Relaxed structures: F-43m LiZnP(110) on I-42d CaGeN2(001)

4 cells of LiZnP(110) on 3 of CaGeN2(001), with [1-10] along [1-10]; the film is strained by +1.3% and −4.5% in the plane and +0.5% along its normal. The learned potential PET-MAD placed the film on the substrate, for up to three pairs of terminations. DFT then relaxed up to 6 Å on each side of the interface, with the rest of the substrate held and the rest of the film rigid, and the same atoms of each slab alone.

The interface (33 Ca, 33 Ge, 44 Li, 66 N, 44 P and 44 Zn atoms), relaxed in r2SCAN+rVV10:
264
Lattice="5.4352 5.4352 0 -10.8705 5.4352 0 0 0 56" pbc="T T F"
N 0.778 1.96 7.569
N -4.657 7.395 7.569
N 0.778 7.395 7.569
Ca -2.644 2.735 7.954
Ca -8.079 8.17 7.954
Ca -2.644 8.17 7.954
Ge 0.262 0.447 8.243
Ge -5.173 5.882 8.243
Ge 0.262 5.882 8.243
N -1.347 0.88 9.045
N -4.08 4.582 8.954
N 1.356 4.582 8.954
N -6.782 6.315 9.045
N -1.347 6.315 9.045
N -4.08 10.017 8.954
Ca -5.331 2.784 9.89
Ca 0.104 2.784 9.89
Ge -8.136 5.411 9.913
Ge -2.701 5.411 9.913
Ge 2.734 5.411 9.913
Ca -5.331 8.219 9.89
N -7.237 4.009 10.732
N -1.802 4.009 10.732
N 3.634 4.009 10.732
N -9.057 6.72 10.869
N -3.622 6.72 10.869
N 1.813 6.72 10.869
Ge -2.707 2.687 11.687
Ca -5.457 5.439 11.694
Ca -0.022 5.439 11.694
Ca 5.413 5.439 11.694
Ge -8.142 8.123 11.687
Ge -2.707 8.123 11.687
N -4.084 3.634 12.536
N 1.351 3.634 12.536
N -4.084 9.069 12.536
N -1.369 1.784 12.609
N -6.804 7.22 12.609
N -1.369 7.22 12.609
Ge -5.435 2.718 13.453
Ge 0 2.718 13.453
Ca -8.153 5.435 13.453
Ca -2.718 5.435 13.453
Ca 2.718 5.435 13.453
Ge -5.435 8.153 13.453
N 0.928 1.359 14.337
N -6.364 4.076 14.337
N -0.928 4.076 14.337
N -4.507 6.794 14.337
N 0.929 6.794 14.337
N -6.364 9.512 14.337
Ge 0 0 15.22
Ca -2.718 2.718 15.22
Ca 2.718 2.718 15.22
Ge -5.435 5.435 15.22
Ge 0 5.435 15.22
Ca -2.718 8.153 15.22
N -1.359 0.928 16.103
N -4.076 4.507 16.103
N 1.359 4.507 16.103
N -6.794 6.364 16.103
N -1.359 6.364 16.103
N -4.076 9.942 16.103
Ca -5.435 2.718 16.987
Ca 0 2.718 16.987
Ge -8.153 5.435 16.987
Ge -2.718 5.435 16.987
Ge 2.718 5.435 16.987
Ca -5.435 8.153 16.987
N -7.224 4.076 17.87
N -1.789 4.076 17.87
N 3.646 4.076 17.87
N -9.081 6.794 17.87
N -3.646 6.794 17.87
N 1.789 6.794 17.87
Ca 0 0 18.753
Ge -2.718 2.718 18.753
Ge 2.718 2.718 18.753
Ca -5.435 5.435 18.753
Ca 0 5.435 18.753
Ge -2.718 8.153 18.753
N -1.359 1.789 19.637
N -4.076 3.646 19.637
N 1.359 3.646 19.637
N -6.794 7.224 19.637
N -1.359 7.224 19.637
N -4.076 9.081 19.637
Ge -5.435 2.718 20.52
Ge 0 2.718 20.52
Ca -8.153 5.435 20.52
Ca -2.718 5.435 20.52
Ca 2.718 5.435 20.52
Ge -5.435 8.153 20.52
N -4.46 6.775 21.312
N -6.379 9.523 21.349
N 0.909 1.357 21.412
N -6.351 4.061 21.432
N 0.894 6.79 21.434
N -0.897 4.031 21.533
Ge -5.408 5.467 22.241
Ca -8.12 8.166 22.236
Ge 5.404 5.403 22.274
Ca -2.793 2.676 22.381
Ge 0.028 5.442 22.372
Ca -2.797 8.181 22.524
N -6.754 6.444 23.039
N -1.365 0.855 23.21
N -4.071 4.601 23.239
N 1.422 4.606 23.294
N -4.17 9.998 23.27
N -1.271 6.229 23.467
Ca 0.133 2.686 23.593
Ge -8.135 5.557 23.948
Ca -5.42 2.741 24.128
Ge -2.859 5.594 24.249
Ge 2.729 5.508 24.261
Ca -5.65 8.237 24.345
N -8.968 7.036 24.638
N -7.224 4.199 24.733
N -3.634 7.194 24.78
N 1.939 7.086 24.907
N 3.527 4.248 25.441
Ca 0.001 0.469 25.58
Ca -0.179 5.388 25.622
N -0.605 2.745 25.699
Ca -5.305 5.367 25.672
Ge -2.502 8.3 25.796
Ge -2.42 2.829 25.914
N -2.82 4.657 25.86
Ge 2.554 2.595 26.085
N -6.605 7.212 26.532
N -0.895 7.802 26.525
Li -6.323 8.99 27.444
Zn 0.214 2.879 27.552
Li 0.537 7.401 27.71
P -3.798 9.17 27.707
Li -2.234 5.012 27.764
Zn -6.692 3.78 28.01
P -6.387 6.331 28.004
Li -8.797 6.102 28.143
P -2.336 2.365 28.217
P 0.311 5.047 28.3
Zn 2.503 5.597 28.441
Zn -4.268 7.044 28.542
P 3.789 4.322 30.007
Li -1.226 1.406 30.058
P 1.125 1.603 30.115
P -5.76 3.013 30.12
Zn -3.403 3.386 30.063
Li 1.304 3.959 30.14
P -3.028 5.799 30.11
Zn -7.392 7.385 30.077
Li -2.695 8.292 30.084
Li -5.423 5.355 30.168
Zn -0.642 6.075 30.157
Zn -4.8 10.214 30.241
P -2.339 2.338 32.097
Zn 0.053 2.642 32.136
Zn -6.75 4.018 32.132
Li -2.042 4.748 32.121
Zn 2.752 5.39 32.092
Li -8.798 6.102 32.149
P -6.407 6.407 32.129
Zn -4.035 6.75 32.142
Li 0.689 7.457 32.125
Li -6.155 8.814 32.119
P -3.716 9.122 32.128
P 0.374 5.039 32.162
Li -1.349 1.338 34.149
Zn -3.35 3.339 34.148
Li 1.369 4.056 34.149
Li -5.425 5.415 34.149
Zn -0.632 6.057 34.148
Zn -7.426 7.415 34.148
Li -2.708 8.132 34.149
Zn -4.709 10.133 34.148
P 1.054 1.652 34.15
P -5.741 3.011 34.15
P 3.771 4.37 34.15
P -3.023 5.728 34.15
P -2.344 2.331 36.171
Zn 0.047 2.66 36.169
Zn -6.747 4.018 36.169
Li -2.028 4.735 36.17
P 0.374 5.049 36.171
Zn 2.765 5.377 36.169
Li -8.822 6.094 36.17
P -6.42 6.408 36.171
Zn -4.029 6.736 36.169
Li 0.689 7.453 36.17
Li -6.105 8.812 36.17
P -3.702 9.125 36.171
Li -1.349 1.338 38.191
P 1.054 1.652 38.192
P -5.741 3.011 38.192
Zn -3.35 3.339 38.19
Li 1.369 4.056 38.191
P 3.771 4.37 38.192
Li -5.425 5.415 38.191
P -3.023 5.728 38.192
Zn -0.632 6.057 38.19
Zn -7.426 7.415 38.19
Li -2.708 8.132 38.191
Zn -4.709 10.133 38.19
P -2.344 2.331 40.213
Zn 0.047 2.66 40.211
Zn -6.747 4.018 40.211
Li -2.028 4.735 40.212
P 0.374 5.049 40.213
Zn 2.765 5.377 40.211
Li -8.822 6.094 40.212
P -6.42 6.408 40.213
Zn -4.029 6.736 40.211
Li 0.689 7.453 40.212
Li -6.105 8.812 40.212
P -3.702 9.125 40.213
Li -1.349 1.338 42.233
P 1.054 1.652 42.234
P -5.741 3.011 42.234
Zn -3.35 3.339 42.232
Li 1.369 4.056 42.233
P 3.771 4.37 42.234
Li -5.425 5.415 42.233
P -3.023 5.728 42.234
Zn -0.632 6.057 42.232
Zn -7.426 7.415 42.232
Li -2.708 8.132 42.233
Zn -4.709 10.133 42.232
P -2.35 2.339 44.226
Zn 0.038 2.668 44.233
Zn -6.756 4.027 44.233
P 0.367 5.057 44.226
Zn 2.756 5.386 44.233
P -6.427 6.416 44.226
Zn -4.038 6.745 44.233
P -3.709 9.133 44.226
Li -2.036 4.745 44.252
Li -8.83 6.103 44.252
Li 0.682 7.462 44.252
Li -6.112 8.821 44.252
Li -1.316 1.306 46.176
Li 1.402 4.024 46.176
Li -5.392 5.383 46.176
Li -2.675 8.1 46.176
P 1.08 1.629 46.295
P -5.715 2.987 46.295
Zn -3.317 3.305 46.301
P 3.797 4.346 46.295
P -2.997 5.705 46.295
Zn -0.599 6.023 46.301
Zn -7.393 7.382 46.301
Zn -4.675 10.099 46.301
Zn -0.184 2.894 47.867
Zn -6.978 4.253 47.867
Zn 2.533 5.612 47.867
Zn -4.261 6.97 47.867
P -2.354 2.344 48.307
P 0.364 5.062 48.307
P -6.43 6.421 48.307
P -3.713 9.138 48.307
Li -2.048 4.761 48.486
Li -8.842 6.12 48.486
Li 0.669 7.478 48.486
Li -6.125 8.837 48.486

The strained slab of F-43m LiZnP(110) alone (44 Li, 44 P and 44 Zn atoms), relaxed in r2SCAN+rVV10:
132
Lattice="5.4352 5.4352 0 -10.8705 5.4352 0 0 0 33.6" pbc="T T F"
Li -2.082 4.782 6.462
Li -8.877 6.141 6.463
Li 0.635 7.5 6.462
Li -6.159 8.859 6.462
P -2.367 2.348 6.653
P 0.351 5.066 6.653
P -6.443 6.425 6.653
P -3.725 9.142 6.653
Zn -0.199 2.898 7.111
Zn -6.993 4.257 7.111
Zn 2.518 5.616 7.111
Zn -4.275 6.975 7.111
P 1.062 1.637 8.686
P -5.732 2.996 8.686
Zn -3.336 3.317 8.663
P 3.78 4.355 8.686
P -3.014 5.713 8.686
Zn -0.618 6.034 8.663
Zn -7.412 7.393 8.663
Zn -4.694 10.111 8.663
Li -1.345 1.326 8.787
Li 1.373 4.043 8.787
Li -5.421 5.402 8.787
Li -2.703 8.12 8.787
Li -2.056 4.755 10.728
Li -8.85 6.114 10.728
Li 0.662 7.473 10.728
Li -6.132 8.831 10.728
P -2.359 2.34 10.752
Zn 0.024 2.674 10.756
Zn -6.77 4.033 10.756
P 0.358 5.058 10.752
Zn 2.742 5.392 10.756
P -6.436 6.417 10.752
Zn -4.052 6.751 10.756
P -3.718 9.134 10.752
Li -1.362 1.343 12.758
P 1.041 1.657 12.759
P -5.754 3.015 12.759
Zn -3.363 3.344 12.757
Li 1.356 4.061 12.758
P 3.758 4.374 12.759
Li -5.438 5.419 12.758
P -3.036 5.733 12.759
Zn -0.645 6.061 12.757
Zn -7.439 7.42 12.757
Li -2.721 8.137 12.758
Zn -4.722 10.138 12.757
P -2.357 2.336 14.78
Zn 0.034 2.664 14.778
Zn -6.76 4.023 14.778
Li -2.041 4.74 14.779
P 0.361 5.054 14.78
Zn 2.752 5.382 14.778
Li -8.835 6.099 14.779
P -6.433 6.412 14.78
Zn -4.042 6.741 14.778
Li 0.676 7.458 14.779
Li -6.118 8.816 14.779
P -3.715 9.13 14.78
Li -1.362 1.343 16.8
P 1.041 1.657 16.801
P -5.754 3.015 16.801
Zn -3.363 3.344 16.799
Li 1.356 4.061 16.8
P 3.758 4.374 16.801
Li -5.438 5.419 16.8
P -3.036 5.733 16.801
Zn -0.645 6.061 16.799
Zn -7.439 7.42 16.799
Li -2.721 8.137 16.8
Zn -4.722 10.138 16.799
P -2.357 2.336 18.822
Zn 0.034 2.664 18.82
Zn -6.76 4.023 18.82
Li -2.041 4.74 18.821
P 0.361 5.054 18.822
Zn 2.752 5.382 18.82
Li -8.835 6.099 18.821
P -6.433 6.412 18.822
Zn -4.042 6.741 18.82
Li 0.676 7.458 18.821
Li -6.118 8.816 18.821
P -3.715 9.13 18.822
Li -1.362 1.343 20.842
P 1.041 1.657 20.843
P -5.754 3.015 20.843
Zn -3.363 3.344 20.841
Li 1.356 4.061 20.842
P 3.758 4.374 20.843
Li -5.438 5.419 20.842
P -3.036 5.733 20.843
Zn -0.645 6.061 20.841
Zn -7.439 7.42 20.841
Li -2.721 8.137 20.842
Zn -4.722 10.138 20.841
P -2.363 2.344 22.835
Zn 0.025 2.673 22.841
Zn -6.769 4.032 22.841
P 0.354 5.061 22.835
Zn 2.743 5.391 22.841
P -6.44 6.42 22.835
Zn -4.051 6.749 22.841
P -3.722 9.138 22.835
Li -2.049 4.749 22.861
Li -8.843 6.108 22.861
Li 0.669 7.467 22.861
Li -6.125 8.826 22.861
Li -1.329 1.311 24.785
Li 1.389 4.029 24.785
Li -5.405 5.388 24.785
Li -2.688 8.105 24.785
P 1.067 1.633 24.904
P -5.728 2.992 24.904
Zn -3.33 3.31 24.91
P 3.784 4.351 24.904
P -3.01 5.71 24.904
Zn -0.612 6.028 24.91
Zn -7.406 7.386 24.91
Zn -4.688 10.104 24.91
Zn -0.197 2.899 26.475
Zn -6.991 4.257 26.475
Zn 2.52 5.616 26.475
Zn -4.274 6.975 26.475
P -2.367 2.349 26.916
P 0.351 5.067 26.916
P -6.443 6.425 26.916
P -3.726 9.143 26.916
Li -2.061 4.766 27.095
Li -8.855 6.124 27.095
Li 0.656 7.483 27.095
Li -6.138 8.842 27.095
